Relaxed surfaces of V3Pt (Pm-3n)

Miller indices refer to the conventional cell with roughly a = 4.8 Å. A slab's termination, or an adsorbate's site, needn't be the most stable one. Unless it was free, the lattice is the bulk crystal's, which may come from another functional.

A (100) slab (6 Pt and 18 V atoms, net moment 1.9 μB), relaxed in r2SCAN with the first 8 atoms held:
24
Lattice="4.794 0 0 0.0032 4.794 0 0 0 27.7467" pbc="T T F"
V 1.193 0.003 12.075
Pt 2.399 2.397 12.075
V 3.604 4.791 12.075
V 0.002 2.397 13.274
Pt 0 0 14.473
V 2.394 1.204 14.473
V 2.403 3.59 14.473
V 0.002 2.397 15.672
V 1.17 4.79 7.256
Pt 2.409 2.384 7.353
V 3.529 4.782 7.463
V 0.055 2.388 8.352
V 2.374 1.192 9.708
V 2.388 3.62 9.703
Pt 0.011 4.778 9.7
V 4.788 2.385 10.879
Pt 2.399 2.396 16.854
V 1.208 4.787 16.879
V 3.596 4.784 16.871
V 0.004 2.388 18.069
V 2.401 1.18 19.201
V 2.397 3.519 19.289
Pt 0.003 4.769 19.302
V 4.791 2.357 20.374

A (100) slab (12 Pt and 36 V atoms, net moment 4.3 μB), relaxed in r2SCAN with the first 18 atoms held:
48
Lattice="4.794 0 0 -0.0063 9.5881 0 0 0 28.9455" pbc="T T F"
V 2.397 0 12.075
V 2.394 4.794 12.075
Pt 0 0 13.274
V 1.202 2.4 13.274
V 3.589 2.394 13.274
Pt -0.003 4.794 13.274
V 1.199 7.194 13.274
V 3.585 7.188 13.274
V 2.397 0 14.473
V 2.394 4.794 14.473
V 4.79 1.193 15.672
Pt 2.395 2.397 15.672
V 0.001 3.601 15.672
V 4.787 5.987 15.672
Pt 2.392 7.191 15.672
V -0.002 8.395 15.672
V 2.397 0 16.87
V 2.394 4.794 16.87
V 2.43 9.572 7.35
Pt 0.045 0.008 8.43
V 1.255 2.395 8.503
V 1.243 7.198 8.5
V 3.639 2.341 8.554
Pt 4.743 4.803 8.558
V 3.627 7.257 8.579
V 2.382 4.788 9.498
V 2.411 0.001 9.67
V 0.006 1.203 10.882
Pt 2.399 2.408 10.887
V 0.002 3.579 10.892
V -0.004 5.995 10.888
Pt 2.394 7.18 10.894
V 0.014 8.393 10.89
Pt -0.002 4.798 18.048
V 1.176 7.209 18.048
Pt 0.004 0.012 18.055
V 1.189 2.396 18.059
V 3.604 2.393 18.065
V 3.583 7.201 18.057
V 2.401 4.791 19.268
V 2.393 0.003 19.424
V 4.783 8.362 20.343
V 4.779 1.283 20.383
Pt 2.391 2.414 20.423
V 0.001 5.969 20.416
Pt 2.392 7.184 20.447
V -0.003 3.69 20.491
V 2.395 4.793 21.569

A (210) slab (20 Pt and 60 V atoms), relaxed in r2SCAN:
80
Lattice="4.794 0 0 -0.0126 21.4406 0 0 0 25.2818" pbc="T T F"
Pt 0.046 21.301 7.393
V -0.002 4.292 7.996
V 0.015 14.974 8.025
V 2.431 0.602 8.253
V 2.393 5.961 8.326
V 2.412 16.65 8.344
Pt 2.393 3.239 8.395
V 2.47 11.251 8.359
Pt 2.406 13.926 8.396
V 1.247 19.262 8.428
V 1.165 8.625 8.485
V 3.524 8.653 8.534
V 3.585 19.3 8.476
V -0.002 2.125 8.879
V 0.012 12.788 8.888
Pt -0.001 6.475 9.329
Pt 0.016 17.168 9.333
V 0.008 10.718 9.945
V 0.006 0.008 9.961
V 2.396 1.585 10.466
V 1.176 4.299 10.487
V 3.605 4.305 10.49
V 2.395 6.97 10.506
V 2.398 12.308 10.502
V 1.178 14.993 10.5
V 3.605 15.003 10.499
V 2.405 17.682 10.494
Pt 2.388 20.388 10.509
Pt 2.387 9.666 10.602
V 0.011 19.314 11.04
V 0.012 8.579 11.064
Pt 0.001 2.15 11.552
Pt -0.002 12.861 11.583
V 4.781 6.424 12.077
V 4.782 17.144 12.068
V 1.187 0.003 12.624
V 2.403 2.708 12.599
Pt 2.395 5.361 12.641
V 2.398 13.414 12.643
Pt 2.389 16.082 12.641
V 2.381 18.749 12.638
V 3.608 21.433 12.61
V 2.388 8.014 12.683
V 1.17 10.73 12.672
V 3.604 10.72 12.658
V 0.009 4.298 13.205
V -0.004 15.019 13.214
Pt -0.005 8.572 13.73
Pt 4.78 19.302 13.699
V 4.779 2.144 14.218
V 4.767 12.849 14.241
Pt 2.404 1.057 14.68
V 2.395 3.752 14.776
V 1.186 6.418 14.792
V 3.615 6.423 14.795
V 2.395 9.137 14.816
Pt 2.39 11.775 14.773
V 2.373 14.481 14.787
V 1.173 17.16 14.782
V 3.6 17.17 14.782
V 2.38 19.855 14.78
V 4.783 0.004 15.337
V 4.785 10.714 15.321
Pt 4.763 14.995 15.949
Pt -0.002 4.247 15.953
V -0.002 8.597 16.403
V 4.766 19.375 16.394
V 1.267 2.069 16.748
V 3.626 2.097 16.797
V 1.194 12.862 16.806
Pt 2.398 7.483 16.887
V 3.532 12.9 16.853
V 2.366 15.513 16.938
Pt 2.372 18.237 16.886
V 2.309 20.911 16.923
V 2.398 4.761 16.956
V 2.36 10.121 17.029
V -0.001 6.43 17.286
V 4.764 17.189 17.256
Pt 4.732 10.862 17.889

A (110) slab (12 Pt and 36 V atoms), relaxed in r2SCAN:
48
Lattice="4.794 0 0 -0.0063 13.5612 0 0 0 24.7357" pbc="T T F"
V 1.198 11.851 7.424
V 3.598 11.855 7.516
V 4.781 0.852 8.085
V 2.411 9.312 8.115
V 2.399 2.535 8.287
V -0.001 7.64 8.314
Pt 2.376 0.06 8.891
Pt 0.022 10.102 8.918
Pt 0.007 3.39 9.041
Pt 2.387 6.797 9.067
V 2.405 11.001 9.823
V 4.78 12.723 9.802
V 2.402 4.341 9.87
V 4.788 5.851 9.885
V 3.597 1.716 10.648
V 1.212 1.723 10.652
V 1.186 8.454 10.707
V 3.595 8.459 10.701
V 4.787 11.007 11.484
V 2.396 12.712 11.464
V 0.001 4.274 11.567
V 2.399 5.916 11.598
Pt -0.001 13.551 12.321
Pt 2.399 3.392 12.368
Pt -0.002 6.794 12.414
Pt 2.395 10.172 12.368
V 2.398 0.867 13.137
V 0.002 2.51 13.169
V 2.395 7.633 13.272
V 0.004 9.338 13.252
V 1.196 11.885 14.035
V 3.605 11.891 14.029
V 1.201 5.068 14.088
V 3.585 5.061 14.085
V 0.01 0.933 14.851
V 2.395 2.442 14.866
V 0.011 7.622 14.934
V 2.386 9.343 14.912
Pt 4.79 3.393 15.695
Pt 2.404 13.548 15.669
Pt 2.421 6.724 15.845
Pt 4.768 10.243 15.818
V 2.398 4.249 16.448
V -0.003 12.705 16.422
V 2.38 11.032 16.621
V 0.016 5.932 16.651
V 1.193 8.491 17.22
V 3.593 8.494 17.312

A (211) slab (12 Pt and 36 V atoms), relaxed in r2SCAN:
48
Lattice="6.7776 0 0 0 8.306 0 0 0 25.3256" pbc="T T F"
V 1.048 2.221 7.355
V 5.727 6.374 7.355
V 5.081 3.365 7.741
V 1.699 7.519 7.741
Pt 3.455 1.3 7.88
Pt 3.322 5.451 7.88
V 6.003 0.693 8.294
V 0.774 4.845 8.294
V 2.549 3.429 9.253
V 4.228 7.582 9.252
V 1.659 0.688 9.713
V 5.119 4.842 9.713
Pt 0.012 2.777 9.774
Pt 6.766 6.93 9.773
V 4.275 2.087 10.223
V 2.503 6.24 10.223
V 5.919 0.693 11.209
V 0.859 4.846 11.208
V 1.703 2.059 11.684
Pt 3.391 4.147 11.669
V 5.075 6.212 11.684
Pt 3.387 8.3 11.669
V 5.926 3.457 12.189
V 0.852 7.61 12.189
V 4.241 2.079 13.137
V 2.537 6.232 13.136
V 1.686 3.477 13.642
V 5.092 7.63 13.642
Pt 6.776 1.389 13.657
Pt 0.002 5.542 13.657
V 2.53 0.69 14.117
V 4.248 4.843 14.117
V 5.892 3.45 15.102
V 0.886 7.603 15.102
V 5.048 0.695 15.612
Pt 3.378 2.759 15.552
V 1.73 4.847 15.612
Pt 3.4 6.912 15.552
V 0.84 2.107 16.074
V 5.938 6.26 16.073
V 2.614 0.69 17.032
V 4.163 4.844 17.032
Pt 0.066 0.083 17.446
Pt 6.711 4.238 17.446
V 5.087 2.17 17.584
V 1.692 6.324 17.584
V 2.339 3.315 17.971
V 4.437 7.468 17.971

A (310) slab (14 Pt and 42 V atoms, net moment 1.5 μB), relaxed in r2SCAN with the first 20 atoms held:
56
Lattice="4.794 0 0 -0.0095 15.1605 0 0 0 24.798" pbc="T T F"
Pt 0 1.517 10.693
Pt 2.392 9.097 10.693
V 4.787 7.955 11.074
V 2.391 11.75 11.073
V 1.196 14.406 11.451
V 3.582 14.4 11.453
V 2.397 1.896 11.831
V 0.001 5.691 11.829
Pt 2.395 4.549 12.21
Pt -0.006 12.129 12.21
V 4.79 3.407 12.591
V 2.394 7.202 12.589
V 1.199 9.858 12.967
V 3.585 9.852 12.969
V 0.004 1.143 13.345
V 2.391 12.508 13.347
Pt 2.399 0.001 13.726
Pt -0.003 7.581 13.726
V 2.397 2.654 14.105
V 4.784 14.019 14.107
V 2.402 0.444 7.367
V 4.784 4.136 7.46
Pt 2.382 3.042 7.669
Pt 0.051 10.433 7.763
V 2.404 5.731 8.038
V 4.789 1.833 8.091
V 1.233 8.302 8.535
V 3.542 8.311 8.488
V 2.421 11.082 8.72
V 0.001 14.793 8.81
Pt 0.012 6.099 9.085
Pt 2.398 13.667 9.152
V 2.404 1.152 9.561
V -0.003 12.521 9.552
V 1.179 3.801 9.941
V 3.589 3.799 9.934
V 2.41 6.429 10.321
V 4.785 10.235 10.333
V 1.193 5.292 14.492
V 3.615 5.305 14.49
V -0.006 11.749 14.844
V 2.384 7.994 14.871
Pt 2.405 10.624 15.187
Pt 4.77 2.977 15.334
V 4.771 9.476 15.653
V 2.424 13.302 15.758
V 1.201 0.761 15.926
V 3.563 0.732 15.977
V 2.382 3.385 16.395
V -0.002 7.284 16.401
Pt 2.398 6.092 16.723
Pt 0.062 13.665 16.697
V 4.785 4.978 16.935
V 2.34 8.735 17.138
V 1.165 11.258 17.336
V 3.553 11.471 17.413

A (111) slab (16 Pt and 48 V atoms), relaxed in r2SCAN:
64
Lattice="6.7806 0 0 0.0061 11.7408 0 0 0 25.6347" pbc="T T F"
Pt 0.009 0.049 7.452
V 4.206 0.34 8.032
V 1.661 2.071 7.999
V 0.775 6.249 8.033
V 0.94 9.356 8.026
V 4.365 3.335 8.067
V 5.088 8.007 8.087
Pt 0.016 3.905 8.697
Pt 3.35 9.759 8.734
V 2.582 4.457 9.337
V 5.057 5.883 9.33
V 1.703 0.045 9.378
V 5.905 1.46 9.416
V 2.546 7.304 9.387
V 5.94 10.273 9.384
Pt 3.372 1.966 10.069
Pt 0.006 7.833 10.063
V 0.844 2.446 10.731
V 5.068 3.936 10.733
V 0.859 5.405 10.719
V 4.239 8.294 10.739
V 4.239 11.264 10.74
V 1.673 9.785 10.762
Pt 3.401 5.873 11.448
Pt 0.001 0.007 11.454
V 2.527 0.477 12.131
V 5.092 1.971 12.113
V 2.543 3.435 12.102
V 5.931 6.352 12.118
V 1.703 7.829 12.131
V 5.936 9.307 12.111
Pt 0.003 3.917 12.811
Pt 3.393 9.78 12.824
V 0.863 1.479 13.503
V 4.241 4.39 13.523
V 1.693 5.868 13.503
V 4.246 7.345 13.517
V 0.853 10.262 13.532
V 5.085 11.726 13.521
Pt 3.389 1.949 14.18
Pt 6.775 7.824 14.186
V 5.938 2.433 14.895
V 1.722 3.911 14.873
V 5.937 5.403 14.896
V 2.536 8.292 14.916
V 5.109 9.761 14.901
V 2.552 11.251 14.904
Pt 3.39 5.863 15.571
Pt 0.024 11.731 15.565
V 4.266 0.496 16.218
V 0.85 6.393 16.248
V 1.687 1.911 16.257
V 4.237 3.424 16.251
V 5.119 7.814 16.305
V 0.814 9.239 16.298
Pt 0.046 3.937 16.9
Pt 3.38 9.792 16.938
V 5.088 5.689 17.549
V 5.965 1.616 17.602
V 2.456 4.341 17.608
V 2.621 7.448 17.601
V 5.811 10.361 17.568
V 1.735 11.626 17.636
Pt 3.381 1.907 18.182

A (321) slab (16 Pt and 48 V atoms, net moment 1.9 μB), relaxed in r2SCAN:
64
Lattice="8.306 0 0 2.7688 10.3531 0 0 0 24.1718" pbc="T T F"
V 3.439 8.155 7.369
V 5.005 5.651 7.524
V 7.807 1.629 7.608
Pt 9.6 9.54 7.677
Pt 5.467 9.705 7.747
V 9.059 6.957 7.773
V 4.781 0.956 7.851
V 3.49 3.497 8.022
V 8.95 4.126 8.47
V 2.056 1.666 8.656
Pt 2.757 5.875 8.721
V 6.232 3.285 8.841
Pt 7.011 5.921 8.883
V 7.524 8.532 8.919
V 4.836 7.578 9.244
V 3.427 10.192 9.282
V 6.225 0.56 9.823
V 10.375 8.297 9.845
V 4.858 4.784 10.126
Pt 4.163 2.208 10.204
Pt 8.285 2.211 10.213
V 6.253 9.993 10.236
V 2.078 3.888 10.438
V 9.03 6.461 10.481
V 7.591 4.611 11.105
V 6.23 7.194 11.151
V 3.453 6.277 11.389
V 2.078 1.096 11.472
Pt 4.157 8.878 11.46
Pt 8.31 8.859 11.46
V 7.609 0.151 11.791
V 6.22 2.781 11.754
V 4.853 0.909 12.415
V 3.47 3.546 12.398
V 8.996 2.605 12.704
Pt 5.537 5.173 12.723
Pt 9.681 5.171 12.719
V 2.098 7.767 12.764
V 7.629 6.841 13.035
V 6.233 9.442 13.094
V 4.827 7.58 13.683
V 3.463 10.16 13.738
Pt 2.786 1.488 13.96
Pt 6.918 1.481 13.969
V 7.572 4.044 13.963
V 8.996 9.274 14.026
V 4.849 3.096 14.344
V 3.45 5.77 14.3
V 2.133 3.888 14.926
V 9.006 6.469 14.939
V 6.292 5.503 15.241
V 4.85 0.41 15.334
Pt 6.866 8.092 15.277
Pt 2.758 8.163 15.408
V 0.721 2.025 15.511
V 4.902 9.892 15.722
V 7.609 0.197 16.19
V 6.259 2.673 16.337
Pt 8.321 4.344 16.406
V 4.784 7.061 16.38
Pt 4.276 4.465 16.467
V 3.225 2.04 16.564
V 8.833 8.702 16.642
V 2.106 5.835 16.788

A (221) slab (14 Pt and 42 V atoms, net moment 1.3 μB), relaxed in r2SCAN with the first 20 atoms held:
56
Lattice="6.7806 0 0 -3.385 10.1684 0 0 0 25.3498" pbc="T T F"
V 1.7 5.077 10.876
V 5.93 1.416 11.279
V 4.245 6.491 11.274
Pt 3.395 9.037 11.276
V 1.695 2.829 11.676
V -0.845 4.235 12.075
Pt 0.004 6.778 12.075
V 0.853 9.32 12.075
V 1.698 0.558 12.474
V 4.243 1.971 12.872
Pt 3.393 4.518 12.874
V 2.543 7.064 12.877
V -1.693 8.478 13.275
Pt 0.002 2.258 13.674
V 0.85 4.8 13.674
V 2.548 9.884 13.674
V -1.689 6.206 14.073
V 2.541 2.544 14.475
V 0.856 7.62 14.47
Pt 0.006 10.166 14.473
V 0.685 2.471 7.332
V 2.373 7.689 7.441
Pt 3.397 10.088 7.429
V 5.157 4.206 7.799
V 2.659 0.267 8.013
V 0.879 5.246 8.061
Pt -0.053 7.853 8.174
V 5.099 1.729 8.5
V 2.536 3.1 8.881
Pt 3.352 5.665 8.877
V -2.515 8.158 8.931
V 1.668 9.586 9.306
V 0.898 0.863 9.665
Pt 0.018 3.383 9.733
V -0.867 5.912 9.708
V 1.695 7.357 10.085
V 4.249 3.656 10.447
Pt 3.403 1.135 10.477
V -0.878 8.775 10.488
V 5.112 3.962 14.869
Pt 3.403 7.93 15.224
V 0.889 0.25 15.256
V 2.55 5.372 15.286
V 5.08 1.659 15.628
V 0.855 3.112 16.052
Pt -0.029 5.674 16.132
V -0.822 8.224 16.102
V 1.667 9.568 16.416
Pt 3.447 3.404 16.805
V 2.615 0.913 16.919
V 4.287 6.047 16.882
V 1.738 7.34 17.14
Pt -0.033 1.096 17.503
V -0.937 3.507 17.55
V -2.737 8.744 17.714
V 1.706 4.841 17.861
